Relaxed structures: Fd-3m NdMg2(110) on Im-3m Mo(110)

1 cell of NdMg2(110) on 8 of Mo(110), with [1-10] along [001]; the film is strained by +2.9% and +2.9% in the plane and −2.0% along its normal. The learned potential PET-MAD placed the film on the substrate, for up to three pairs of terminations. DFT then relaxed up to 6 Å on each side of the interface, with the rest of the substrate held and the rest of the film rigid, and the same atoms of each slab alone.

The interface (16 Mg, 48 Mo and 8 Nd atoms), relaxed in r2SCAN+rVV10:
72
Lattice="3.6359 5.142 0 -7.2719 5.142 0 0 0 36" pbc="T T F"
Mo -1.819 1.288 6.522
Mo 0.908 1.288 6.522
Mo -5.455 3.859 6.522
Mo -2.728 3.859 6.522
Mo -0.001 3.859 6.522
Mo 2.726 3.859 6.522
Mo -3.637 6.43 6.522
Mo -0.91 6.43 6.522
Mo 0 0 8.643
Mo -3.636 2.571 8.643
Mo -0.909 2.571 8.643
Mo 1.818 2.571 8.643
Mo -4.545 5.142 8.643
Mo -1.818 5.142 8.643
Mo 0.909 5.142 8.643
Mo -2.727 7.713 8.643
Mo -1.818 1.286 10.868
Mo 0.909 1.286 10.868
Mo -5.454 3.857 10.868
Mo -2.727 3.857 10.868
Mo 0 3.857 10.868
Mo 2.727 3.857 10.868
Mo -3.636 6.428 10.868
Mo -0.909 6.428 10.868
Mo 0 0 13.086
Mo -3.636 2.571 13.086
Mo -0.911 2.573 13.097
Mo 1.818 2.571 13.086
Mo -4.541 5.139 13.094
Mo -1.818 5.142 13.086
Mo 0.912 5.14 13.097
Mo -2.731 7.715 13.094
Mo -1.818 1.286 15.305
Mo -5.454 3.857 15.31
Mo -2.732 3.86 15.322
Mo 0 3.857 15.305
Mo -6.359 6.425 15.303
Mo -3.636 6.428 15.31
Mo -0.913 6.43 15.303
Mo -4.539 8.995 15.322
Mo -0.912 2.572 17.495
Mo -7.23 5.148 17.48
Mo -4.552 5.147 17.542
Mo 0.911 5.14 17.496
Mo -1.826 5.184 17.479
Mo -5.445 7.673 17.48
Mo -2.72 7.708 17.542
Mo -0.041 7.709 17.48
Mg -2.515 3.709 19.628
Mg 2.517 4.006 19.629
Mg -5.452 3.856 20.113
Mg -3.635 6.428 20.113
Nd 0.158 1.817 20.275
Nd -0.154 5.896 20.275
Mg -2.872 3.958 22.271
Mg -4.39 8.89 22.269
Mg -1.814 1.282 23.5
Mg 0.004 3.854 23.498
Nd -5.433 5.771 23.524
Nd -1.83 7.078 23.523
Mg -2.721 3.855 25.092
Mg -4.541 8.994 25.089
Mg -3.631 6.425 26.55
Mg -1.814 8.995 26.552
Nd 0.094 1.859 26.692
Nd -0.093 5.848 26.699
Mg -2.782 3.893 28.184
Mg -4.473 8.947 28.19
Nd -1.716 6.991 29.348
Nd -5.547 5.847 29.354
Mg 0.009 3.845 29.468
Mg 1.819 6.419 29.468

The strained slab of Fd-3m NdMg2(110) alone (16 Mg and 8 Nd atoms), relaxed in r2SCAN+rVV10:
24
Lattice="3.6359 5.142 0 -7.2719 5.142 0 0 0 24" pbc="T T F"
Mg -2.494 3.693 6.894
Mg 2.512 4.011 6.893
Mg -5.445 3.852 8.214
Mg -3.627 6.423 8.215
Nd 0.036 1.905 8.496
Nd -0.019 5.8 8.493
Mg -2.736 3.866 9.819
Mg -4.518 8.982 9.818
Nd -5.416 5.761 11.232
Nd -1.836 7.088 11.231
Mg -1.81 1.283 11.383
Mg 0.009 3.855 11.382
Mg -2.715 3.857 12.797
Mg -4.535 8.996 12.794
Mg -5.445 3.854 14.257
Mg -3.625 6.426 14.255
Nd 0.099 1.861 14.397
Nd -0.087 5.85 14.405
Mg -2.776 3.895 15.889
Mg -4.467 8.948 15.895
Nd -5.542 5.849 17.059
Nd -1.711 6.993 17.053
Mg 0.014 3.847 17.173
Mg 1.825 6.421 17.173

The interface (16 Mg, 48 Mo and 8 Nd atoms), relaxed in r2SCAN+rVV10:
72
Lattice="3.6359 5.142 0 -7.2719 5.142 0 0 0 38.4" pbc="T T F"
Mo -1.819 1.288 7.391
Mo 0.908 1.288 7.391
Mo -5.455 3.859 7.391
Mo -2.728 3.859 7.391
Mo -0.001 3.859 7.391
Mo 2.726 3.859 7.391
Mo -3.637 6.43 7.391
Mo -0.91 6.43 7.391
Mo 0 0 9.511
Mo -3.636 2.571 9.511
Mo -0.909 2.571 9.511
Mo 1.818 2.571 9.511
Mo -4.545 5.142 9.511
Mo -1.818 5.142 9.511
Mo 0.909 5.142 9.511
Mo -2.727 7.713 9.511
Mo -1.818 1.286 11.737
Mo 0.909 1.286 11.737
Mo -5.454 3.857 11.737
Mo -2.727 3.857 11.737
Mo 0 3.857 11.737
Mo 2.727 3.857 11.737
Mo -3.636 6.428 11.737
Mo -0.909 6.428 11.737
Mo -3.644 2.576 13.962
Mo -0.91 2.569 13.963
Mo 1.812 2.575 13.956
Mo -7.268 5.139 13.967
Mo -4.549 5.145 13.963
Mo -1.811 5.137 13.961
Mo 0.91 5.143 13.963
Mo -2.731 7.716 13.963
Mo -3.643 6.432 16.146
Mo -1.83 1.294 16.193
Mo 0.907 1.292 16.184
Mo -2.737 3.85 16.167
Mo 0.016 3.845 16.198
Mo -5.451 3.854 16.196
Mo 2.72 3.856 16.184
Mo -0.907 6.439 16.167
Mo -1.794 5.123 18.232
Mo -0.03 0.021 18.369
Mo -0.877 2.588 18.407
Mo -4.593 5.121 18.377
Mo 0.902 5.105 18.408
Mo -5.422 7.69 18.353
Mo -0.038 7.738 18.416
Mo -2.724 7.765 18.377
Mg -6.141 6.256 20.719
Mg -4.31 8.846 20.719
Nd -2.58 5.682 20.767
Nd -2.235 1.58 20.851
Mg -5.046 3.568 21.186
Mg 0.147 3.752 21.536
Mg -2.57 3.738 23.512
Mg -0.746 6.318 23.513
Nd 2.842 5.702 23.588
Nd -4.365 6.944 23.553
Mg -5.336 3.772 24.746
Mg 0.174 3.733 24.805
Nd -2.546 1.801 26.439
Nd -2.606 5.695 26.441
Mg -6.208 6.317 26.379
Mg -4.391 8.887 26.38
Mg 0.162 3.738 27.895
Mg -1.672 8.89 27.892
Nd 2.866 5.677 29.377
Nd -4.383 6.952 29.379
Mg -2.575 3.739 29.453
Mg -0.761 6.311 29.453
Mg 0.293 3.634 30.864
Mg -1.813 8.989 30.862

The strained slab of Fd-3m NdMg2(110) alone (16 Mg and 8 Nd atoms), relaxed in r2SCAN+rVV10:
24
Lattice="3.6359 5.142 0 -7.2719 5.142 0 0 0 24" pbc="T T F"
Mg -6.078 6.241 6.898
Mg -4.259 8.812 6.898
Nd -2.354 1.68 7.04
Nd -2.53 5.66 7.04
Mg -5.101 3.623 8.117
Mg 0.219 3.717 8.118
Nd -0.642 0.47 9.721
Nd -4.238 6.87 9.722
Mg -2.441 3.671 9.792
Mg -0.623 6.241 9.792
Mg -5.18 3.679 11.185
Mg 0.3 3.661 11.186
Mg -6.075 6.241 12.693
Mg -4.258 8.811 12.694
Nd -2.413 1.724 12.753
Nd -2.473 5.618 12.755
Mg -5.175 3.672 14.206
Mg 0.295 3.661 14.209
Nd -0.637 0.459 15.69
Nd -4.25 6.876 15.692
Mg -2.442 3.663 15.767
Mg -0.628 6.235 15.766
Mg 0.427 3.558 17.177
Mg -5.315 3.771 17.176

The interface (16 Mg, 48 Mo and 8 Nd atoms), relaxed in r2SCAN+rVV10:
72
Lattice="3.6359 5.142 0 -7.2719 5.142 0 0 0 38.4" pbc="T T F"
Mo -1.819 1.288 7.092
Mo 0.908 1.288 7.092
Mo -5.455 3.859 7.092
Mo -2.728 3.859 7.092
Mo -0.001 3.859 7.092
Mo 2.726 3.859 7.092
Mo -3.637 6.43 7.092
Mo -0.91 6.43 7.092
Mo 0 0 9.212
Mo -3.636 2.571 9.212
Mo -0.909 2.571 9.212
Mo 1.818 2.571 9.212
Mo -4.545 5.142 9.212
Mo -1.818 5.142 9.212
Mo 0.909 5.142 9.212
Mo -2.727 7.713 9.212
Mo -1.818 1.286 11.438
Mo 0.909 1.286 11.438
Mo -5.454 3.857 11.438
Mo -2.727 3.857 11.438
Mo 0 3.857 11.438
Mo 2.727 3.857 11.438
Mo -3.636 6.428 11.438
Mo -0.909 6.428 11.438
Mo -0.001 0.003 13.662
Mo -3.636 2.571 13.662
Mo -0.909 2.574 13.67
Mo 1.818 2.575 13.662
Mo -4.543 5.144 13.668
Mo -1.816 5.144 13.662
Mo 0.915 5.14 13.667
Mo -2.733 7.721 13.664
Mo -1.806 1.28 15.873
Mo -5.465 3.872 15.88
Mo -2.728 3.862 15.885
Mo 0.015 3.855 15.873
Mo -6.36 6.429 15.896
Mo -3.648 6.44 15.88
Mo -0.912 6.433 15.854
Mo -4.535 8.996 15.906
Mo 0.943 5.125 18.015
Mo -1.83 5.176 18.018
Mo -0.03 7.724 18.015
Mo -0.895 2.564 18.064
Mo -4.569 5.169 18.105
Mo -5.409 7.733 18.123
Mo -2.699 7.704 18.068
Mo -3.63 10.25 18.128
Mg -2.451 3.66 20.168
Mg -3.629 6.476 20.555
Mg -1.839 9.008 20.558
Nd 0.252 1.786 20.71
Nd -0.14 5.888 20.686
Mg 2.655 3.948 22.032
Mg -3.141 4.224 22.633
Mg -1.985 1.47 23.695
Mg -0.169 4.025 23.711
Nd -5.661 5.987 23.834
Nd -2.024 7.283 23.771
Mg -2.913 4.055 25.308
Mg 2.539 4.052 25.305
Mg -5.619 4.045 26.81
Mg -3.808 6.604 26.808
Nd -0.151 2.099 26.85
Nd -0.261 6.03 26.96
Mg 2.603 4.006 28.296
Mg -2.917 4.05 28.462
Nd -1.933 7.207 29.7
Mg -1.919 1.399 29.815
Mg -0.084 3.986 29.815
Nd -5.667 5.995 29.767
Mg -4.505 9.024 31.231

The strained slab of Fd-3m NdMg2(110) alone (16 Mg and 8 Nd atoms), relaxed in r2SCAN+rVV10:
24
Lattice="3.6359 5.142 0 -7.2719 5.142 0 0 0 25.6" pbc="T T F"
Mg -2.713 3.946 6.94
Mg -5.565 4.046 8.31
Mg -3.758 6.602 8.31
Nd -0.201 6.025 8.454
Nd -0.118 2.111 8.565
Mg 2.59 4.053 9.697
Mg -2.814 4.019 9.855
Nd -1.885 7.221 11.227
Nd -5.554 5.954 11.283
Mg -1.943 1.442 11.355
Mg -0.094 4.056 11.355
Mg -2.837 4.039 12.786
Mg 2.615 4.036 12.783
Nd -0.075 2.083 14.328
Mg -5.543 4.029 14.288
Mg -3.732 6.588 14.286
Nd -0.185 6.014 14.438
Mg 2.679 3.99 15.774
Mg -2.841 4.034 15.94
Nd -5.591 5.979 17.245
Nd -1.857 7.192 17.178
Mg -1.843 1.384 17.293
Mg -0.008 3.971 17.293
Mg -4.429 9.009 18.709
